Relaxed surfaces of CrVMoO7 (P-1)

Miller indices refer to the conventional cell with roughly a = 5.5 Å, b = 6.6 Å, c = 7.9 Å, alpha = 83.8°, beta = 89.9°, gamma = 78.0°. A slab's termination, or an adsorbate's site, needn't be the most stable one. Unless it was free, the lattice is the bulk crystal's, which may come from another functional.

A (010) slab (8 Cr, 8 Mo, 56 O and 8 V atoms), relaxed in r2SCAN:
80
Lattice="9.5817 0 0 -3.2764 9.0424 0 0 0 25.8165" pbc="T T F"
O 1.617 0.562 7.437
O 4.77 5.083 7.437
O -0.608 2.084 7.546
O 2.544 6.605 7.545
O 3.205 2.831 7.604
O 1.022 4.411 7.629
O 6.358 7.352 7.604
O 4.175 8.932 7.629
O 4.481 0.247 7.662
O 7.633 4.768 7.662
Cr 9.37 0.183 7.794
Cr 2.941 4.704 7.794
V 3.013 1.231 8.126
V 6.166 5.752 8.126
Mo -0.514 3.73 8.197
Mo 2.639 8.251 8.197
O 6.345 2.364 9.352
O -0.084 6.885 9.352
O -0.096 0.305 9.633
O 3.056 4.827 9.633
O 2.822 1.223 9.78
O 5.974 5.744 9.78
O -0.442 3.636 9.893
O 2.711 8.157 9.893
Mo 6.39 2.291 11.047
Mo -0.039 6.812 11.047
V 9.219 0.218 11.276
V 2.79 4.739 11.276
O 7.766 1.193 11.647
O 4.829 1.694 11.618
O 1.337 5.714 11.647
O -1.6 6.215 11.618
Cr 2.948 1.279 11.692
O 2.523 3.163 11.702
O 6.568 3.914 11.693
Cr 6.1 5.8 11.692
O 5.675 7.684 11.702
O 0.139 8.435 11.693
O 1.065 0.812 12.112
O 4.218 5.333 12.113
O 3.036 1.265 13.704
O 6.188 5.786 13.704
Cr 1.153 0.798 14.125
O 0.685 2.684 14.123
O 4.731 3.435 14.114
Cr 4.306 5.319 14.125
O 3.838 7.205 14.124
O -1.698 7.956 14.114
O 8.854 0.382 14.198
O 5.917 0.883 14.17
O 2.425 4.903 14.198
O -0.512 5.405 14.17
V 4.464 1.859 14.541
V -1.965 6.38 14.541
Mo 0.864 4.307 14.769
Mo 4.016 8.828 14.769
O 7.696 2.962 15.924
O 1.267 7.483 15.924
O 1.279 0.854 16.036
O 4.432 5.375 16.036
O 4.197 1.771 16.184
O -2.232 6.292 16.184
O 0.908 4.234 16.465
O 4.061 8.755 16.465
Mo 7.768 2.868 17.62
Mo 1.339 7.389 17.62
V 1.088 0.846 17.69
V 4.24 5.367 17.69
Cr 4.313 1.894 18.022
Cr -2.116 6.415 18.022
O -0.38 1.83 18.154
O 6.231 2.186 18.187
O 4.049 3.767 18.212
O 2.773 6.351 18.154
O -0.198 6.708 18.187
O -2.38 8.288 18.212
O 7.862 4.513 18.271
O 1.433 9.035 18.271
O 2.484 1.515 18.379
O 5.636 6.036 18.379

A (010) slab with H added as an adsorbate (8 Cr, 1 H, 8 Mo, 56 O and 8 V atoms, net moment 1 μB), relaxed in r2SCAN with the first 56 atoms held:
81
Lattice="9.5817 0 0 -3.2764 9.0424 0 0 0 25.8165" pbc="T T F"
O 1.617 0.562 6.187
O 4.77 5.083 6.187
O -0.608 2.084 6.296
O 2.544 6.605 6.295
O 4.481 0.247 6.412
O 3.205 2.831 6.354
O 1.022 4.411 6.379
O 7.633 4.768 6.412
O 6.358 7.352 6.354
O 4.175 8.932 6.379
Cr 9.37 0.183 6.544
Cr 2.941 4.704 6.544
V 3.013 1.231 6.876
Mo -0.514 3.73 6.947
V 6.166 5.752 6.876
Mo 2.639 8.251 6.947
O 6.345 2.364 8.102
O -0.084 6.885 8.102
O -0.096 0.305 8.383
O 3.056 4.827 8.383
O 2.822 1.223 8.53
O 5.974 5.744 8.53
O -0.442 3.636 8.643
O 2.711 8.157 8.643
Mo 6.39 2.291 9.797
Mo -0.039 6.812 9.797
V 9.219 0.218 10.026
V 2.79 4.739 10.026
O 7.766 1.193 10.397
Cr 2.948 1.279 10.442
O 4.829 1.694 10.368
O 6.568 3.914 10.443
O 1.337 5.714 10.397
Cr 6.1 5.8 10.442
O -1.6 6.215 10.368
O 0.139 8.435 10.443
O 2.523 3.163 10.452
O 5.675 7.684 10.452
O 1.065 0.812 10.862
O 4.218 5.333 10.863
O 3.036 1.265 12.454
O 6.188 5.786 12.454
O 8.854 0.382 12.948
Cr 1.153 0.798 12.875
O 5.917 0.883 12.92
O 0.685 2.684 12.873
O 4.731 3.435 12.864
O 2.425 4.903 12.948
Cr 4.306 5.319 12.875
O -0.512 5.405 12.92
O 3.838 7.205 12.874
O -1.698 7.956 12.864
V 4.464 1.859 13.291
V -1.965 6.38 13.291
Mo 0.864 4.307 13.519
Mo 4.016 8.828 13.519
O 7.679 2.955 14.678
O 1.235 7.472 14.662
O 1.39 0.886 14.752
O 4.399 5.372 14.79
O 4.214 1.776 14.937
O -2.262 6.302 14.933
O 0.909 4.235 15.218
O 4.078 8.732 15.218
V 1.187 0.968 16.415
Mo 7.775 2.889 16.377
V 4.178 5.346 16.437
Mo 1.293 7.393 16.358
Cr 4.345 1.886 16.784
Cr -2.179 6.383 16.774
O -0.402 1.855 16.899
O 4.014 3.753 16.95
O 2.692 6.307 16.901
O -0.304 6.85 16.931
O 6.246 2.206 16.987
O 7.882 4.55 17.035
O -2.699 8.282 17.022
O 1.498 9.026 16.992
O 5.574 6.017 17.148
H 5.92 8.287 17.132
O 2.561 1.484 17.279

A (010) slab with H added as an adsorbate (8 Cr, 1 H, 8 Mo, 56 O and 8 V atoms, net moment 1 μB), relaxed in r2SCAN with the first 56 atoms held:
81
Lattice="9.5817 0 0 -3.2764 9.0424 0 0 0 25.8165" pbc="T T F"
O 1.617 0.562 6.187
O 4.77 5.083 6.187
O -0.608 2.084 6.296
O 2.544 6.605 6.295
O 4.481 0.247 6.412
O 3.205 2.831 6.354
O 1.022 4.411 6.379
O 7.633 4.768 6.412
O 6.358 7.352 6.354
O 4.175 8.932 6.379
Cr 9.37 0.183 6.544
Cr 2.941 4.704 6.544
V 3.013 1.231 6.876
Mo -0.514 3.73 6.947
V 6.166 5.752 6.876
Mo 2.639 8.251 6.947
O 6.345 2.364 8.102
O -0.084 6.885 8.102
O -0.096 0.305 8.383
O 3.056 4.827 8.383
O 2.822 1.223 8.53
O 5.974 5.744 8.53
O -0.442 3.636 8.643
O 2.711 8.157 8.643
Mo 6.39 2.291 9.797
Mo -0.039 6.812 9.797
V 9.219 0.218 10.026
V 2.79 4.739 10.026
O 7.766 1.193 10.397
Cr 2.948 1.279 10.442
O 4.829 1.694 10.368
O 6.568 3.914 10.443
O 1.337 5.714 10.397
Cr 6.1 5.8 10.442
O -1.6 6.215 10.368
O 0.139 8.435 10.443
O 2.523 3.163 10.452
O 5.675 7.684 10.452
O 1.065 0.812 10.862
O 4.218 5.333 10.863
O 3.036 1.265 12.454
O 6.188 5.786 12.454
O 8.854 0.382 12.948
Cr 1.153 0.798 12.875
O 5.917 0.883 12.92
O 0.685 2.684 12.873
O 4.731 3.435 12.864
O 2.425 4.903 12.948
Cr 4.306 5.319 12.875
O -0.512 5.405 12.92
O 3.838 7.205 12.874
O -1.698 7.956 12.864
V 4.464 1.859 13.291
V -1.965 6.38 13.291
Mo 0.864 4.307 13.519
Mo 4.016 8.828 13.519
O 7.692 3.003 14.669
O 1.28 7.454 14.681
O 1.279 0.875 14.788
O 4.424 5.307 14.765
O 4.203 1.777 14.937
O -2.251 6.312 14.935
O 0.912 4.233 15.218
O 4.09 8.749 15.218
V 1.087 0.903 16.439
Mo 7.745 2.901 16.364
V 4.172 5.25 16.417
Mo 1.324 7.355 16.382
Cr 4.332 1.85 16.786
Cr -2.106 6.471 16.773
O -0.368 1.907 16.904
O 6.261 2.112 16.905
O 2.749 6.367 16.933
O 7.692 4.55 17.033
O -0.219 6.659 16.966
O -2.378 8.342 16.984
O 1.41 9.006 17.044
O 2.484 1.545 17.125
O 4.118 3.702 17.117
O 5.545 6.346 17.203
H 5.235 7.259 17.297

A (010) slab (8 Cr, 8 Mo, 56 O and 8 V atoms), relaxed in HSE06+D4 with the first 56 atoms held:
80
Lattice="9.5817 0 0 -3.2764 9.0424 0 0 0 25.8165" pbc="T T F"
O 1.617 0.562 6.187
O 4.77 5.083 6.187
O -0.608 2.084 6.296
O 2.544 6.605 6.295
O 4.481 0.247 6.412
O 3.205 2.831 6.354
O 1.022 4.411 6.379
O 7.633 4.768 6.412
O 6.358 7.352 6.354
O 4.175 8.932 6.379
Cr 9.37 0.183 6.544
Cr 2.941 4.704 6.544
V 3.013 1.231 6.876
Mo -0.514 3.73 6.947
V 6.166 5.752 6.876
Mo 2.639 8.251 6.947
O 6.345 2.364 8.102
O -0.084 6.885 8.102
O -0.096 0.305 8.383
O 3.056 4.827 8.383
O 2.822 1.223 8.53
O 5.974 5.744 8.53
O -0.442 3.636 8.643
O 2.711 8.157 8.643
Mo 6.39 2.291 9.797
Mo -0.039 6.812 9.797
V 9.219 0.218 10.026
V 2.79 4.739 10.026
O 7.766 1.193 10.397
Cr 2.948 1.279 10.442
O 4.829 1.694 10.368
O 6.568 3.914 10.443
O 1.337 5.714 10.397
Cr 6.1 5.8 10.442
O -1.6 6.215 10.368
O 0.139 8.435 10.443
O 2.523 3.163 10.452
O 5.675 7.684 10.452
O 1.065 0.812 10.862
O 4.218 5.333 10.863
O 3.036 1.265 12.454
O 6.188 5.786 12.454
O 8.854 0.382 12.948
Cr 1.153 0.798 12.875
O 5.917 0.883 12.92
O 0.685 2.684 12.873
O 4.731 3.435 12.864
O 2.425 4.903 12.948
Cr 4.306 5.319 12.875
O -0.512 5.405 12.92
O 3.838 7.205 12.874
O -1.698 7.956 12.864
V 4.464 1.859 13.291
V -1.965 6.38 13.291
Mo 0.864 4.307 13.519
Mo 4.016 8.828 13.519
O 7.675 2.978 14.677
O 1.247 7.499 14.677
O 1.265 0.852 14.794
O 4.418 5.373 14.794
O 4.196 1.779 14.907
O -2.233 6.3 14.907
O 0.911 4.236 15.195
O 4.064 8.758 15.195
V 1.072 0.854 16.425
Mo 7.749 2.883 16.355
V 4.225 5.375 16.425
Mo 1.32 7.404 16.355
Cr 4.299 1.908 16.762
Cr -2.13 6.429 16.762
O -0.4 1.846 16.857
O 6.222 2.204 16.91
O 4.034 3.791 16.943
O 2.753 6.367 16.857
O -0.207 6.726 16.909
O -2.395 8.313 16.943
O 7.844 4.519 16.992
O 1.415 9.04 16.992
O 2.456 1.523 17.096
O 5.608 6.044 17.096

A (010) slab with H added as an adsorbate (8 Cr, 1 H, 8 Mo, 56 O and 8 V atoms, net moment 1 μB), relaxed in HSE06+D4 with the first 56 atoms held:
81
Lattice="9.5817 0 0 -3.2764 9.0424 0 0 0 25.8165" pbc="T T F"
O 1.617 0.562 6.187
O 4.77 5.083 6.187
O -0.608 2.084 6.296
O 2.544 6.605 6.295
O 4.481 0.247 6.412
O 3.205 2.831 6.354
O 1.022 4.411 6.379
O 7.633 4.768 6.412
O 6.358 7.352 6.354
O 4.175 8.932 6.379
Cr 9.37 0.183 6.544
Cr 2.941 4.704 6.544
V 3.013 1.231 6.876
Mo -0.514 3.73 6.947
V 6.166 5.752 6.876
Mo 2.639 8.251 6.947
O 6.345 2.364 8.102
O -0.084 6.885 8.102
O -0.096 0.305 8.383
O 3.056 4.827 8.383
O 2.822 1.223 8.53
O 5.974 5.744 8.53
O -0.442 3.636 8.643
O 2.711 8.157 8.643
Mo 6.39 2.291 9.797
Mo -0.039 6.812 9.797
V 9.219 0.218 10.026
V 2.79 4.739 10.026
O 7.766 1.193 10.397
Cr 2.948 1.279 10.442
O 4.829 1.694 10.368
O 6.568 3.914 10.443
O 1.337 5.714 10.397
Cr 6.1 5.8 10.442
O -1.6 6.215 10.368
O 0.139 8.435 10.443
O 2.523 3.163 10.452
O 5.675 7.684 10.452
O 1.065 0.812 10.862
O 4.218 5.333 10.863
O 3.036 1.265 12.454
O 6.188 5.786 12.454
O 8.854 0.382 12.948
Cr 1.153 0.798 12.875
O 5.917 0.883 12.92
O 0.685 2.684 12.873
O 4.731 3.435 12.864
O 2.425 4.903 12.948
Cr 4.306 5.319 12.875
O -0.512 5.405 12.92
O 3.838 7.205 12.874
O -1.698 7.956 12.864
V 4.464 1.859 13.291
V -1.965 6.38 13.291
Mo 0.864 4.307 13.519
Mo 4.016 8.828 13.519
O 7.682 2.98 14.68
O 1.224 7.487 14.663
O 1.361 0.875 14.756
O 4.393 5.375 14.797
O 4.211 1.783 14.911
O -2.26 6.313 14.907
O 0.914 4.238 15.197
O 4.077 8.737 15.197
Mo 1.284 7.404 16.34
V 1.185 0.979 16.402
Mo 7.767 2.903 16.362
V 4.173 5.358 16.423
Cr 4.338 1.898 16.774
Cr -2.182 6.397 16.763
O -0.427 1.872 16.87
O 6.243 2.223 16.942
O 4.011 3.78 16.929
O 2.686 6.327 16.856
O -0.297 6.852 16.901
O 7.872 4.553 17.006
O -2.698 8.289 17.015
O 1.482 9.029 16.962
O 5.557 6.029 17.117
H 5.928 8.293 17.148
O 2.551 1.505 17.257
